Relaxed surfaces of Ge3Zn3Ga6Al4P16 (P-43n)

Miller indices refer to the conventional cell with roughly a = 10.9 Å. A slab's termination, or an adsorbate's site, needn't be the most stable one. Unless it was free, the lattice is the bulk crystal's, which may come from another functional.

A (110) slab (16 Al, 24 Ga, 12 Ge, 64 P and 12 Zn atoms), relaxed in r2SCAN+rVV10 with the first 64 atoms held:
128
Lattice="10.866 0 0 0 15.3668 0 0 0 27.4094" pbc="T T F"
P 1.356 0 10.818
P 6.779 0.02 10.813
Ga 0 1.927 10.809
Ge 5.433 1.921 10.815
P 6.779 3.822 10.817
P 1.346 3.861 10.817
Ge 0 5.763 10.815
Ga 5.433 5.757 10.809
P 1.346 7.663 10.813
P 6.789 7.683 10.818
Zn 0 9.604 10.815
Ga 5.433 9.61 10.809
P 1.374 11.525 10.797
P 6.807 11.525 10.797
Ga 0 13.44 10.809
Zn 5.433 13.446 10.815
Ga 2.725 0 12.736
Ga 8.141 0 12.736
P 4.087 1.923 12.716
P 9.51 1.918 12.736
Al 2.72 3.847 12.736
Al 8.153 3.837 12.736
P 4.077 5.766 12.736
P 9.52 5.76 12.716
Ga 2.708 7.683 12.736
Ga 8.158 7.683 12.736
P 4.077 9.601 12.736
Al 2.72 11.52 12.736
Al 8.153 11.53 12.736
P 9.51 13.449 12.736
P 9.52 9.606 12.756
P 4.087 13.444 12.756
P 1.356 0 14.653
Ga 0 1.927 14.663
Zn 5.433 1.921 14.657
P 1.374 3.841 14.674
P 6.807 3.842 14.674
Zn 0 5.763 14.657
Ga 5.433 5.757 14.663
P 1.346 7.704 14.659
P 6.789 7.683 14.653
Ge 0 9.604 14.657
Ga 5.433 9.61 14.663
P 1.346 11.505 14.654
P 6.779 11.545 14.654
Ga 0 13.44 14.663
Ge 5.433 13.446 14.657
P 6.779 15.347 14.659
Al 2.713 0 16.573
Al 8.146 0 16.582
P 4.059 1.939 16.578
P 9.492 1.939 16.577
Ge 2.716 3.842 16.578
Ge 8.149 3.842 16.578
P 4.059 5.745 16.577
P 9.492 5.745 16.578
Al 2.713 7.683 16.582
Al 8.146 7.683 16.573
P 4.087 9.602 16.597
P 9.52 9.602 16.558
Zn 2.716 11.525 16.578
Zn 8.149 11.525 16.578
P 4.087 13.448 16.558
P 9.52 13.448 16.597
P 1.446 3.812 6.73
P 6.879 3.871 6.73
P 6.901 0.016 6.783
P 1.474 0.074 6.797
P 6.907 7.61 6.797
P 1.468 7.668 6.783
P 1.545 11.517 6.836
P 6.978 11.533 6.836
Ge 0.383 1.945 7.406
Ga 5.791 1.938 7.402
Ga 0.358 5.745 7.402
Ge 5.816 5.738 7.406
Ga 0.362 9.609 7.403
Zn 5.792 9.595 7.386
Ga 5.795 13.442 7.403
Zn 0.359 13.455 7.386
Zn 2.679 3.832 8.836
Zn 8.112 3.851 8.836
Al 2.674 7.693 8.813
Al 8.104 7.688 8.835
Ge 2.691 11.517 8.841
Ge 8.124 11.533 8.841
Al 2.671 15.362 8.835
Al 8.107 15.357 8.813
P 4.053 1.921 8.933
P 9.484 1.931 8.872
P 4.051 5.753 8.872
P 9.486 5.763 8.933
P 4.038 9.614 8.905
P 9.457 9.619 8.896
P 4.024 13.431 8.896
P 9.471 13.437 8.905
P 1.317 0.015 18.493
P 6.768 0.004 18.499
P 1.35 3.828 18.488
P 6.783 3.855 18.488
P 1.335 7.68 18.499
P 6.75 7.668 18.493
Ge 5.438 9.592 18.521
P 1.311 11.533 18.483
P 6.744 11.517 18.483
Ge 0.005 13.458 18.521
Ga 5.399 1.935 18.556
Zn 10.776 1.935 18.616
Zn 5.343 5.748 18.616
Ga 10.832 5.748 18.556
Ga 10.832 9.598 18.558
Ga 5.399 13.452 18.558
Ga 3.077 0.004 20.014
Ga 8.523 0.104 20.02
Al 8.54 3.796 20.039
Al 3.107 3.888 20.039
Ga 3.09 7.579 20.02
Ga 8.51 7.68 20.014
Al 8.504 11.482 19.976
Al 3.071 11.568 19.976
P 4.214 9.591 20.5
P 9.647 13.459 20.5
P 4.214 1.924 20.607
P 9.647 5.76 20.607
P 9.651 9.592 20.617
P 4.218 13.458 20.617
P 9.656 1.925 20.748
P 4.223 5.758 20.748

A (110) slab (16 Al, 24 Ga, 12 Ge, 64 P and 12 Zn atoms), relaxed in r2SCAN+rVV10 with the first 64 atoms held:
128
Lattice="10.866 0 0 0 15.3668 0 0 0 27.4234" pbc="T T F"
Ga 2.725 0 10.831
Ga 8.141 0 10.831
P 4.087 1.923 10.811
P 9.51 1.918 10.831
Al 2.72 3.847 10.831
Al 8.153 3.837 10.831
P 4.077 5.766 10.831
P 9.52 5.76 10.811
Ga 2.708 7.683 10.831
Ga 8.158 7.683 10.831
P 4.077 9.601 10.831
Al 2.72 11.52 10.831
Al 8.153 11.53 10.831
P 9.51 13.449 10.831
P 9.52 9.606 10.852
P 4.087 13.444 10.852
P 1.356 0 12.749
P 6.789 7.683 12.749
P 1.346 11.505 12.75
P 6.779 11.545 12.75
Ga 0 1.927 12.758
Zn 5.433 1.921 12.752
P 1.374 3.841 12.77
P 6.807 3.842 12.77
Zn 0 5.763 12.752
Ga 5.433 5.757 12.758
P 1.346 7.704 12.754
Ge 0 9.604 12.752
Ga 5.433 9.61 12.758
Ga 0 13.44 12.758
Ge 5.433 13.446 12.752
P 6.779 15.347 12.754
Al 2.713 0 14.668
Al 8.146 0 14.678
P 4.059 1.939 14.674
P 9.492 1.939 14.673
Ge 2.716 3.842 14.673
Ge 8.149 3.842 14.673
P 4.059 5.745 14.673
P 9.492 5.745 14.674
Al 2.713 7.683 14.678
Al 8.146 7.683 14.668
P 4.087 9.602 14.693
P 9.52 9.602 14.653
Zn 2.716 11.525 14.673
Zn 8.149 11.525 14.673
P 4.087 13.448 14.653
P 9.52 13.448 14.693
P 6.789 0 16.597
Zn 0 1.921 16.594
Ga 5.433 1.927 16.588
P 1.374 3.842 16.576
P 6.807 3.841 16.576
Ga 0 5.757 16.588
Zn 5.433 5.763 16.594
P 1.356 7.683 16.597
P 6.779 7.704 16.592
Ga 0 9.61 16.588
Ge 5.433 9.604 16.594
P 1.346 11.545 16.596
P 6.779 11.505 16.596
Ge 0 13.446 16.594
Ga 5.433 13.44 16.588
P 1.346 15.347 16.592
P 9.698 1.881 6.728
P 4.265 5.803 6.728
P 9.61 9.659 6.724
P 4.177 13.391 6.724
P 4.266 1.904 6.849
P 9.699 5.78 6.849
P 4.158 9.653 6.86
P 9.591 13.398 6.86
Zn 8.521 3.786 7.341
Zn 3.088 3.898 7.341
Al 8.504 0.065 7.393
Al 3.071 7.618 7.393
Al 8.543 7.699 7.407
Ge 8.51 11.472 7.431
Ge 3.077 11.578 7.431
Al 3.11 15.351 7.407
Ga 10.794 1.944 8.798
Ga 5.361 5.74 8.798
Zn 10.826 9.592 8.849
Zn 5.393 13.459 8.849
P 1.342 0.022 8.908
P 6.741 0.015 8.91
Ge 5.405 1.945 8.853
P 1.337 3.846 8.902
P 6.77 3.838 8.902
Ge 10.838 5.738 8.853
P 1.308 7.669 8.91
P 6.775 7.661 8.908
Ga 5.44 9.585 8.884
P 1.338 11.517 8.904
P 6.771 11.533 8.904
Ga 0.007 13.465 8.884
P 4.04 1.905 18.487
P 9.465 1.909 18.52
Al 2.709 3.828 18.548
Al 8.142 3.855 18.548
P 4.032 5.774 18.52
P 9.473 5.778 18.487
P 4.065 9.625 18.49
P 9.487 9.613 18.527
P 4.054 13.437 18.527
P 9.498 13.425 18.49
Ga 2.69 7.726 18.577
Ga 8.115 7.71 18.561
Al 2.643 11.529 18.621
Al 8.076 11.521 18.621
Ga 2.682 15.34 18.561
Ga 8.123 15.324 18.577
Ge 0.347 1.883 19.96
Ga 5.781 1.874 19.988
Ga 0.348 5.809 19.988
Ge 5.78 5.8 19.96
Zn 5.805 9.642 20.046
Zn 0.372 13.409 20.046
Ga 0.394 9.639 20.053
Ga 5.827 13.411 20.053
P 6.943 0.006 20.638
P 1.468 0.054 20.61
P 1.426 3.809 20.558
P 6.859 3.874 20.558
P 6.901 7.629 20.61
P 1.51 7.678 20.638
P 1.536 11.508 20.677
P 6.969 11.542 20.677

A (311) slab (32 Al, 48 Ga, 24 Ge, 128 P and 24 Zn atoms), relaxed in r2SCAN+rVV10 with the first 96 atoms held:
256
Lattice="15.3668 0 0 7.6834 25.483 0 0 0 25.838" pbc="T T F"
Al 3.847 5.793 10.673
Ga 7.683 5.788 10.663
Al 11.52 5.793 10.673
Ga 15.367 5.795 10.677
Zn 5.763 12.162 10.67
Ge 9.604 12.162 10.67
Ga 13.44 12.157 10.673
Ga 17.293 12.157 10.673
Al 7.683 18.536 10.665
Ge 11.525 18.533 10.67
Al 15.367 18.527 10.669
Zn 19.209 18.533 10.67
Ge 9.604 24.904 10.67
Ga 13.44 24.909 10.668
Ga 17.293 24.909 10.668
Zn 21.129 24.904 10.67
P 11.525 0.023 11.905
P 1.923 6.358 11.918
P 5.766 6.372 11.901
P 9.601 6.372 11.901
P 13.444 6.394 11.901
P 3.841 12.732 11.92
P 7.704 12.734 11.888
P 11.505 12.738 11.886
P 15.367 12.744 11.895
P 9.622 19.105 11.885
P 13.428 19.106 11.884
P 17.285 19.1 11.919
P 21.132 19.136 11.902
P 7.704 25.48 11.887
P 11.505 25.475 11.888
P 15.367 25.479 11.898
Zn 3.842 2.317 12.308
Al 7.683 2.311 12.307
Ge 11.525 2.317 12.308
Al 15.367 2.32 12.303
Ga 5.757 8.693 12.306
Ga 9.61 8.693 12.306
Ge 13.446 8.687 12.308
Zn 17.288 8.687 12.308
Ga 7.683 15.055 12.301
Al 11.52 15.06 12.311
Ga 15.367 15.062 12.316
Al 19.213 15.06 12.311
Zn 9.604 21.429 12.308
Ga 13.44 21.424 12.311
Ga 17.293 21.424 12.311
Ge 21.129 21.429 12.308
P 1.918 2.919 13.54
P 9.622 2.889 13.522
P 13.428 2.889 13.523
P 3.842 9.289 13.543
P 7.683 9.263 13.536
P 11.545 9.259 13.526
P 15.347 9.263 13.525
P 5.766 15.638 13.539
P 9.601 15.638 13.539
P 17.29 15.661 13.539
P 7.663 22.001 13.527
P 15.367 22.01 13.533
P 19.228 22.005 13.524
P 5.765 2.883 13.557
P 13.444 15.624 13.556
P 11.525 21.999 13.559
Ge 1.921 5.212 13.946
Ga 5.757 5.207 13.949
Ga 9.61 5.207 13.949
Zn 13.446 5.212 13.946
Ge 3.842 11.583 13.946
Al 7.683 11.577 13.945
Zn 11.525 11.583 13.946
Al 15.367 11.586 13.941
Ga 5.757 17.959 13.944
Ga 9.61 17.959 13.944
Zn 13.446 17.954 13.946
Ge 17.288 17.954 13.946
Ga 7.683 24.321 13.939
Al 11.52 24.326 13.949
Al 19.213 24.326 13.949
Ga 15.367 24.328 13.954
P 3.822 5.788 15.162
P 7.683 5.794 15.171
P 11.525 5.782 15.197
P 15.387 5.784 15.165
P 9.602 12.15 15.195
P 5.745 12.156 15.161
P 13.448 12.186 15.178
P 17.305 12.155 15.161
P 7.683 18.529 15.174
P 15.387 18.53 15.163
P 19.189 18.525 15.164
P 11.525 18.556 15.182
P 9.601 24.905 15.177
P 13.444 24.927 15.177
P 17.29 24.891 15.195
P 21.133 24.905 15.177
P 12.362 10.32 6.826
P 10.442 16.699 6.827
P 2.73 3.946 6.914
P 4.99 3.907 6.925
P 10.435 4.003 6.937
P 12.662 3.99 6.899
P 6.861 10.375 6.929
P 14.617 10.398 6.888
P 12.688 16.767 6.851
P 18.12 16.817 6.922
P 12.338 23.06 6.9
P 22.238 23.1 6.941
Ge 11.635 0.083 6.98
P 4.598 10.347 6.974
P 20.353 16.765 6.982
Ge 17.421 19.252 7.032
P 14.606 23.098 6.957
P 19.985 23.195 6.979
Zn 5.748 5.926 7.725
Ga 2.069 5.952 7.803
Ge 9.83 5.957 7.839
Ga 13.324 5.966 7.805
Al 11.672 12.282 7.765
Al 3.927 12.415 7.829
Ga 15.226 12.381 7.846
Ga 9.739 18.646 7.78
Zn 13.432 18.759 7.775
Zn 11.573 25.025 7.762
Ga 7.554 12.353 7.873
Ga 20.957 18.835 7.897
Al 15.286 25.104 7.857
Al 22.817 25.104 7.912
P 9.678 0.434 8.507
P 7.765 6.841 8.487
P 15.383 6.866 8.503
P 9.621 13.236 8.543
P 17.262 13.308 8.542
P 7.711 19.631 8.527
P 1.886 0.495 8.56
P 5.704 0.702 8.646
P 13.262 0.676 8.642
P 3.919 7.066 8.637
P 15.463 19.573 8.556
P 11.555 7.155 8.692
P 5.747 13.512 8.665
P 13.404 13.494 8.69
P 11.536 19.794 8.704
P 19.081 19.824 8.673
Al 7.617 9.242 8.918
Al 15.306 9.27 8.884
Zn 9.672 15.724 8.868
Ga 17.372 15.795 8.906
Ga 13.349 15.887 8.933
Ga 15.304 21.936 8.944
Zn 9.604 2.744 8.999
Ga 1.994 2.869 8.961
Ga 13.351 2.939 9.025
Ge 5.626 2.98 9.031
Zn 11.604 9.526 8.964
Ga 7.61 22.055 8.955
Al 11.638 22.148 8.972
Al 19.302 22.138 8.983
Ge 3.942 9.353 9.05
Ge 5.651 15.824 9.054
P 17.285 9.83 10.145
P 7.646 3.482 10.165
P 15.368 3.492 10.164
P 9.589 9.869 10.174
P 7.689 16.209 10.166
P 15.373 16.207 10.171
P 9.613 22.61 10.177
P 17.281 22.587 10.197
P 3.801 3.466 10.343
P 11.466 3.465 10.321
P 5.808 9.822 10.312
P 13.504 9.82 10.316
P 11.491 16.232 10.327
P 19.17 16.211 10.346
P 13.484 22.579 10.335
P 21.154 22.573 10.349
Al 3.839 8.123 15.539
Ga 15.424 8.083 15.531
Ga 5.752 14.493 15.539
Zn 17.262 14.493 15.537
Ge 11.467 20.854 15.533
Al 15.407 20.855 15.542
Zn 19.19 20.87 15.546
Ga 1.931 1.726 15.571
Zn 9.553 1.711 15.552
Ge 5.777 1.759 15.559
Ga 13.465 1.752 15.557
Ga 7.678 8.095 15.564
Al 11.506 8.128 15.578
Ga 9.511 14.462 15.595
Ge 13.524 14.478 15.589
Al 7.718 20.842 15.553
P 13.488 8.884 16.735
P 19.196 14.994 16.721
P 11.545 15.173 16.701
P 13.41 21.566 16.702
P 3.857 2.307 16.805
P 7.677 2.312 16.8
P 11.474 2.338 16.762
P 15.404 2.328 16.824
P 5.776 8.641 16.796
P 17.283 8.689 16.789
P 9.586 8.867 16.778
P 21.183 21.465 16.781
P 9.624 21.57 16.773
P 17.252 21.568 16.8
P 7.604 15.037 16.921
P 15.394 15.092 16.902
Ge 11.46 4.611 17.245
Zn 3.791 4.592 17.349
Al 7.69 4.647 17.283
Al 15.47 4.65 17.289
Zn 5.751 10.977 17.288
Ga 17.355 11.008 17.296
Al 19.154 17.279 17.252
Ga 7.724 17.413 17.293
Ga 15.453 17.435 17.269
Al 11.452 17.473 17.337
Ga 21.132 23.773 17.321
Ge 17.269 23.889 17.32
Ge 9.535 11.201 17.369
Ga 13.536 11.313 17.417
Zn 13.407 23.883 17.41
Ga 9.622 23.96 17.379
Ga 13.472 7.089 18.017
Ga 13.445 19.799 18.047
Zn 9.581 19.793 18.137
Zn 9.556 7.104 18.152
Zn 11.511 13.541 18.216
Ga 2.523 7.032 18.285
Ge 5.033 7.066 18.296
Ga 17.898 19.928 18.258
Ge 20.388 19.969 18.292
Al 12.184 0.879 18.437
Al 4.476 0.746 18.468
Ga 6.969 0.793 18.463
Ga 14.677 0.803 18.455
Al 6.589 13.506 18.464
Al 16.504 13.651 18.457
P 5.749 17.883 18.504
P 13.406 4.985 18.594
P 3.864 11.403 18.562
P 19.164 24.193 18.622
P 5.825 5.045 18.67
P 9.64 4.951 18.663
P 7.635 11.442 18.703
P 11.495 11.397 18.718
P 15.509 11.563 18.687
Ge 19.234 13.71 18.721
P 13.467 17.74 18.684
P 17.299 17.796 18.663
P 7.684 24.144 18.678
P 15.449 24.162 18.694
P 1.861 4.968 18.78
P 9.584 17.685 18.751
P 11.452 24.127 18.784

A (211) slab (24 Al, 36 Ga, 18 Ge, 96 P and 18 Zn atoms), relaxed in r2SCAN+rVV10 with the first 64 atoms held:
192
Lattice="15.3668 0 0 0 18.8204 0 0 0 26.1719" pbc="T T F"
P 0 5.485 11.417
P 3.861 5.48 11.408
P 7.663 5.484 11.406
P 11.525 5.513 11.42
Al 0 7.836 11.417
Zn 3.842 7.842 11.417
Al 7.683 7.844 11.412
Ge 11.525 7.842 11.417
P 0 14.895 11.417
P 3.841 14.923 11.42
P 7.704 14.894 11.406
P 11.505 14.89 11.408
Al 0 17.246 11.417
Ge 3.842 17.252 11.417
Al 7.683 17.254 11.412
Zn 11.525 17.252 11.417
Ga 1.927 1.564 12.53
Zn 5.763 1.568 12.526
Ge 9.604 1.568 12.526
Ga 13.44 1.564 12.53
P 1.918 8.617 12.548
P 5.765 8.65 12.525
P 9.622 8.617 12.514
P 13.428 8.617 12.513
Ga 1.927 10.974 12.53
Ge 5.763 10.979 12.526
Zn 9.604 10.979 12.526
Ga 13.44 10.974 12.53
P 1.939 18.027 12.513
P 5.745 18.027 12.514
P 13.448 18.027 12.548
P 9.602 18.06 12.525
P 7.704 2.344 13.626
P 11.505 2.347 13.623
P 0 2.354 13.631
Ga 0 4.71 13.642
Al 3.847 4.707 13.638
Ga 7.683 4.7 13.629
Al 11.52 4.707 13.638
P 0 11.764 13.631
P 3.861 11.757 13.623
P 7.663 11.754 13.626
Ga 0 14.12 13.642
Al 3.847 14.117 13.638
Ga 7.683 14.111 13.629
Al 11.52 14.117 13.638
P 3.841 2.347 13.658
P 11.525 11.757 13.658
P 1.923 5.513 14.743
P 5.766 5.491 14.746
P 9.601 5.491 14.746
Ge 1.921 7.842 14.744
Ga 5.757 7.847 14.741
Ga 9.61 7.847 14.741
Zn 13.446 7.842 14.744
P 5.766 14.901 14.746
P 9.601 14.901 14.746
P 13.444 14.923 14.743
Zn 1.921 17.252 14.744
Ga 5.757 17.257 14.741
Ga 9.61 17.257 14.741
Ge 13.446 17.252 14.744
P 13.444 5.48 14.766
P 1.923 14.89 14.766
Ge 11.46 4.631 6.557
Ge 3.907 14.042 6.557
P 0.76 2.24 6.92
P 3.028 2.222 6.871
P 8.483 2.269 6.927
P 12.339 11.632 6.871
P 14.606 11.65 6.92
P 6.884 11.679 6.927
P 10.732 2.334 6.96
P 4.634 11.744 6.96
Zn 3.659 4.338 7.444
Zn 11.708 13.749 7.444
Al 0.156 4.388 7.487
Al 15.21 13.798 7.487
Al 7.879 4.396 7.561
Al 7.487 13.806 7.561
Ge 1.872 8.058 7.695
Ge 13.494 17.469 7.695
P 13.401 5.253 7.967
P 9.78 5.553 8.017
P 1.966 14.663 7.967
P 5.587 14.963 8.017
P 5.753 5.324 8.055
P 1.933 5.706 8.121
P 9.614 14.735 8.055
P 13.434 15.116 8.121
Zn 13.537 7.51 8.468
Ga 5.673 7.622 8.528
Ga 9.611 7.721 8.545
Zn 1.83 16.921 8.468
Ga 9.694 17.032 8.528
Ga 5.756 17.131 8.545
Ga 0.107 1.569 9.129
Al 11.426 1.594 9.11
Al 3.694 1.658 9.064
Ga 7.789 1.7 9.142
Al 3.941 11.004 9.11
Ga 15.26 10.98 9.129
Ga 7.578 11.11 9.142
Al 11.673 11.069 9.064
P 0.064 8.619 9.187
P 3.738 8.629 9.158
P 7.635 8.693 9.167
P 11.597 8.661 9.194
P 11.629 18.039 9.158
P 15.303 18.029 9.187
P 3.77 18.071 9.194
P 7.731 18.103 9.167
P 5.736 2.301 10.203
P 13.442 2.287 10.218
P 1.924 11.697 10.218
P 9.631 11.712 10.203
Ga 13.437 4.645 10.281
Ga 1.918 4.739 10.301
Zn 9.626 4.735 10.307
Ga 1.93 14.055 10.281
Zn 5.741 14.145 10.307
Ga 13.448 14.15 10.301
P 1.917 2.386 10.387
P 9.631 2.378 10.392
Ge 5.756 4.627 10.352
P 5.735 11.789 10.392
P 13.45 11.796 10.387
Ge 9.611 14.037 10.352
Ge 3.886 1.503 15.798
Al 7.681 1.508 15.834
Al 15.326 1.519 15.813
Zn 11.536 1.591 15.825
Al 0.041 10.929 15.813
Al 7.686 10.918 15.834
Ge 11.48 10.913 15.798
Zn 3.831 11.002 15.825
P 0.019 8.58 15.873
P 3.817 8.583 15.879
P 7.688 8.578 15.885
P 11.525 8.591 15.92
P 3.842 18.002 15.92
P 7.678 17.988 15.885
P 11.55 17.993 15.879
P 15.347 17.991 15.873
P 1.956 2.388 16.833
P 13.411 11.798 16.833
P 5.746 2.421 16.877
P 9.552 2.415 16.919
P 13.487 2.469 16.916
P 5.814 11.825 16.919
P 9.621 11.831 16.877
P 1.88 11.879 16.916
Zn 1.772 4.811 17.049
Ga 5.925 4.824 17.047
Ge 13.429 4.846 17.038
Ga 9.441 14.234 17.047
Zn 13.595 14.222 17.049
Ge 1.938 14.256 17.038
Ga 9.615 4.831 17.056
Ga 5.751 14.241 17.056
P 3.835 5.576 17.708
P 11.532 14.987 17.708
Ga 0.044 7.733 18.139
Ga 15.323 17.143 18.139
P 11.549 5.404 18.238
Ga 7.801 7.734 18.16
Al 3.795 7.825 18.238
Al 11.452 7.76 18.231
P 3.818 14.814 18.238
Ga 7.566 17.144 18.16
Al 3.914 17.17 18.231
Al 11.572 17.235 18.238
P 7.738 5.389 18.333
P 15.286 5.392 18.282
P 0.081 14.802 18.282
P 7.629 14.799 18.333
Ga 1.921 0.839 18.442
Ga 13.446 10.249 18.442
Zn 5.78 0.907 18.538
Zn 9.586 10.317 18.538
Ge 10.334 1.148 18.633
Ga 12.844 1.108 18.646
Ga 2.523 10.518 18.646
Ge 5.033 10.559 18.633
P 5.817 8.574 19.229
P 9.55 17.985 19.229
P 1.881 8.512 19.427
P 13.486 17.922 19.427
P 13.464 8.376 19.482
P 1.903 17.786 19.482
P 9.605 8.394 19.557
P 5.762 17.804 19.557

A (211) slab (24 Al, 36 Ga, 18 Ge, 96 P and 18 Zn atoms), relaxed in r2SCAN+rVV10 with the first 64 atoms held:
192
Lattice="15.3668 0 0 0 18.8204 0 0 0 26.1726" pbc="T T F"
Ga 0 1.564 11.411
Al 3.837 1.57 11.421
Ga 7.683 1.573 11.424
Al 11.53 1.57 11.421
P 0.02 8.617 11.409
P 3.822 8.621 11.406
P 7.683 8.627 11.414
P 11.525 8.621 11.441
Ga 0 10.974 11.411
Al 3.837 10.981 11.421
Ga 7.683 10.983 11.424
Al 11.53 10.981 11.421
P 3.842 18.031 11.441
P 7.683 18.038 11.414
P 11.545 18.031 11.406
P 15.347 18.027 11.409
P 9.606 2.343 12.548
P 1.918 2.354 12.529
P 5.76 2.376 12.525
P 13.449 2.354 12.529
Ga 1.927 4.71 12.523
Ge 5.763 4.705 12.527
Zn 9.604 4.705 12.527
Ga 13.44 4.71 12.523
P 1.918 11.764 12.529
P 5.76 11.753 12.548
P 9.606 11.786 12.525
P 13.449 11.764 12.529
Ga 1.927 14.12 12.523
Zn 5.763 14.115 12.527
Ge 9.604 14.115 12.527
Ga 13.44 14.12 12.523
P 0 5.485 13.636
P 3.861 5.48 13.627
P 7.663 5.484 13.625
P 11.525 5.513 13.638
Al 0 7.836 13.636
Zn 3.842 7.842 13.636
Al 7.683 7.844 13.63
Ge 11.525 7.842 13.636
P 0 14.895 13.636
P 3.841 14.923 13.638
P 7.704 14.894 13.625
P 11.505 14.89 13.627
Al 0 17.246 13.636
Ge 3.842 17.252 13.636
Al 7.683 17.254 13.63
Zn 11.525 17.252 13.636
Ga 1.927 1.564 14.748
Zn 5.763 1.568 14.745
Ge 9.604 1.568 14.745
Ga 13.44 1.564 14.748
P 5.765 8.65 14.744
P 9.622 8.617 14.732
P 13.428 8.617 14.732
Ga 1.927 10.974 14.748
Ge 5.763 10.979 14.745
Zn 9.604 10.979 14.745
Ga 13.44 10.974 14.748
P 1.939 18.027 14.732
P 5.745 18.027 14.732
P 9.602 18.06 14.744
P 1.918 8.617 14.767
P 13.448 18.027 14.767
P 4.685 5.333 6.8
P 6.938 5.439 6.836
P 10.682 14.743 6.8
P 8.429 14.849 6.836
P 12.288 5.401 6.929
P 14.546 5.403 6.899
P 0.821 14.813 6.899
P 3.079 14.811 6.929
Ga 7.568 7.535 7.427
Ga 7.799 16.945 7.427
Al 3.937 7.372 7.45
Ga 15.15 7.529 7.475
Al 11.743 7.588 7.487
Al 11.429 16.782 7.45
Ga 0.217 16.939 7.475
Al 3.623 16.998 7.487
Ge 1.912 1.888 7.628
Ge 13.455 11.298 7.628
P 1.899 8.436 7.985
P 9.62 8.494 7.973
P 13.468 17.847 7.985
P 5.747 17.904 7.973
P 5.72 8.726 8.079
P 13.463 8.928 8.09
P 9.647 18.136 8.079
P 1.904 18.338 8.09
Zn 13.553 1.331 8.436
Zn 1.814 10.742 8.436
Ga 5.643 1.362 8.452
Ga 9.606 1.547 8.511
Ga 9.723 10.772 8.452
Ga 5.761 10.958 8.511
P 7.601 2.405 9.121
P 11.604 2.413 9.136
Al 15.238 4.7 9.125
Zn 3.94 4.753 9.069
Al 7.586 4.798 9.066
P 3.762 11.824 9.136
P 7.766 11.815 9.121
Al 0.129 14.11 9.125
Al 7.78 14.208 9.066
Zn 11.426 14.164 9.069
P 0.098 2.351 9.153
P 3.741 2.373 9.152
Ge 11.651 4.784 9.157
P 11.626 11.783 9.152
P 15.269 11.761 9.153
Ge 3.715 14.194 9.157
P 9.618 5.418 10.158
P 1.915 5.457 10.172
P 5.749 14.829 10.158
P 13.452 14.867 10.172
Ge 1.914 7.782 10.338
Zn 13.447 7.9 10.313
Ge 13.453 17.192 10.338
Zn 1.919 17.311 10.313
P 5.765 5.488 10.352
P 13.445 5.533 10.363
Ga 5.754 7.822 10.399
Ga 9.618 7.772 10.382
P 1.922 14.943 10.363
P 9.602 14.898 10.352
Ga 5.749 17.182 10.382
Ga 9.613 17.232 10.399
Ga 7.76 4.64 15.843
Al 3.821 4.658 15.842
Al 11.519 4.692 15.828
Al 3.848 14.102 15.828
Ga 7.607 14.05 15.843
Al 11.546 14.068 15.842
P 0.007 2.309 15.875
P 3.842 2.313 15.885
P 7.698 2.299 15.868
P 11.494 2.314 15.864
Ga 15.351 4.653 15.867
P 3.873 11.724 15.864
P 7.668 11.71 15.868
P 11.525 11.723 15.885
P 15.36 11.719 15.875
Ga 0.016 14.063 15.867
P 5.789 5.592 16.817
P 9.578 15.002 16.817
P 9.615 5.549 16.926
P 13.447 5.478 16.935
P 1.917 5.62 16.851
P 1.919 14.888 16.935
P 5.751 14.959 16.926
P 13.449 15.031 16.851
Zn 13.44 7.908 17.089
Ge 1.913 8.013 17.078
Ga 9.597 7.974 17.092
Ga 5.739 8.072 17.111
Zn 1.926 17.318 17.089
Ga 5.77 17.384 17.092
Ge 13.454 17.423 17.078
Ga 9.628 17.483 17.111
Ge 3.764 1.398 18.118
Ge 11.603 10.808 18.118
Al 0.045 1.45 18.156
Al 7.77 1.464 18.173
P 0.021 8.52 18.227
Al 7.597 10.874 18.173
Al 15.322 10.86 18.156
P 15.346 17.93 18.227
P 3.796 8.483 18.305
P 7.676 8.544 18.264
P 11.518 8.535 18.259
P 3.849 17.945 18.259
P 11.57 17.893 18.305
P 7.69 17.954 18.264
Zn 11.454 1.405 18.377
Ga 5.77 4.049 18.416
Zn 3.913 10.815 18.377
Ga 9.596 13.459 18.416
Zn 1.897 4.115 18.514
Zn 13.47 13.525 18.514
Ga 10.203 4.102 18.661
Ge 12.71 4.126 18.668
Ge 2.657 13.537 18.668
Ga 5.164 13.512 18.661
P 1.968 2.109 19.423
P 5.706 2.093 19.355
P 13.52 2.213 19.366
P 9.661 11.503 19.355
P 13.399 11.52 19.423
P 1.846 11.623 19.366
P 9.512 2.196 19.546
P 5.855 11.606 19.546

A (100) slab (8 Al, 12 Ga, 6 Ge, 32 P and 6 Zn atoms), relaxed in r2SCAN+rVV10 with the first 32 atoms held:
64
Lattice="10.866 0 0 0 10.866 0 0 0 23.4604" pbc="T T F"
Ga 0 0 9.695
Ge 5.433 0 9.686
Al 2.713 2.713 9.683
Al 8.146 2.72 9.69
Zn 0 5.433 9.686
Ga 5.433 5.433 9.678
Al 2.72 8.146 9.69
Al 8.153 8.153 9.683
P 4.087 1.346 11.029
P 6.789 4.077 11.047
P 4.077 6.789 11.047
P 6.779 9.52 11.029
P 9.52 1.374 11.057
P 1.346 4.059 11.057
P 9.52 6.807 11.057
P 1.346 9.492 11.057
Zn 2.716 0 12.403
Zn 8.149 0 12.403
Ge 0 2.716 12.403
Ga 5.433 2.708 12.403
Ga 2.708 5.433 12.403
Ga 8.158 5.433 12.403
Ge 0 8.149 12.403
Ga 5.433 8.158 12.403
P 1.346 1.374 13.749
P 9.52 4.059 13.749
P 1.346 6.807 13.749
P 9.52 9.492 13.749
P 6.779 1.346 13.777
P 4.077 4.077 13.759
P 6.789 6.789 13.759
P 4.087 9.52 13.777
Ge 2.434 5.173 6.707
Ge 8.432 5.693 6.707
Ga 3.289 0.711 7.203
Ga 7.577 10.155 7.203
Zn 5.046 2.385 7.388
Ga 0.633 3.507 7.448
Ga 10.233 7.359 7.448
Zn 5.82 8.481 7.388
P 6.864 1.299 8.298
P 1.298 1.373 8.262
P 9.429 4.133 8.269
P 3.981 4.171 8.307
P 1.437 6.733 8.269
P 6.885 6.695 8.307
P 9.568 9.493 8.262
P 4.002 9.567 8.298
Ge 5.433 0 15.137
Ga 5.433 5.433 15.147
Ga 0 0 15.162
Al 8.215 2.59 15.173
Al 2.778 2.663 15.156
Zn 0 5.433 15.184
Al 8.088 8.203 15.156
Al 2.651 8.276 15.173
P 2.01 4.722 16.229
P 8.856 6.144 16.229
P 7.397 4.63 16.274
P 3.469 6.236 16.274
P 8.942 0.718 16.465
P 3.566 0.794 16.468
P 1.924 10.148 16.465
P 7.3 10.072 16.468
